Relaxed surfaces of Ba2ZrS2Se2 (I4/mmm)

Miller indices refer to the conventional cell with roughly a = 5.0 Å, c = 16.2 Å. A slab's termination, or an adsorbate's site, needn't be the most stable one. Unless it was free, the lattice is the bulk crystal's, which may come from another functional.

A (001) slab (4 Ba, 4 S, 4 Se and 2 Zr atoms), relaxed in r2SCAN+rVV10:
14
Lattice="4.9604 0 0 0 4.9604 0 0 0 29.3732" pbc="T T F"
Se 0 0 7.842
Ba 2.48 2.48 8.382
Zr 0 0 10.525
S 2.48 0 10.576
S 0 2.48 10.576
Ba 2.48 2.48 12.895
Se 0 0 13.28
Se 2.48 2.48 16.093
Ba 0 0 16.478
S 2.48 0 18.797
S 0 2.48 18.797
Zr 2.48 2.48 18.848
Ba 0 0 20.992
Se 2.48 2.48 21.531

A (001) slab (6 Ba, 6 S, 6 Se and 3 Zr atoms), relaxed in r2SCAN+rVV10 with the first 7 atoms held:
21
Lattice="4.9604 0 0 0 4.9604 0 0 0 37.5299" pbc="T T F"
Se 2.48 2.48 16.057
Ba 0 0 16.517
S 2.48 0 18.765
S 0 2.48 18.765
Zr 2.48 2.48 18.765
Ba 0 0 21.013
Se 2.48 2.48 21.473
Se 0 0 7.844
Ba 2.48 2.48 8.376
Zr 0 0 10.532
S 2.48 0 10.573
S 0 2.48 10.573
Ba 2.48 2.48 12.873
Se 0 0 13.285
Se 0 0 24.244
Ba 2.48 2.48 24.657
Zr 0 0 26.998
S 2.48 0 26.957
S 0 2.48 26.957
Ba 2.48 2.48 29.154
Se 0 0 29.685
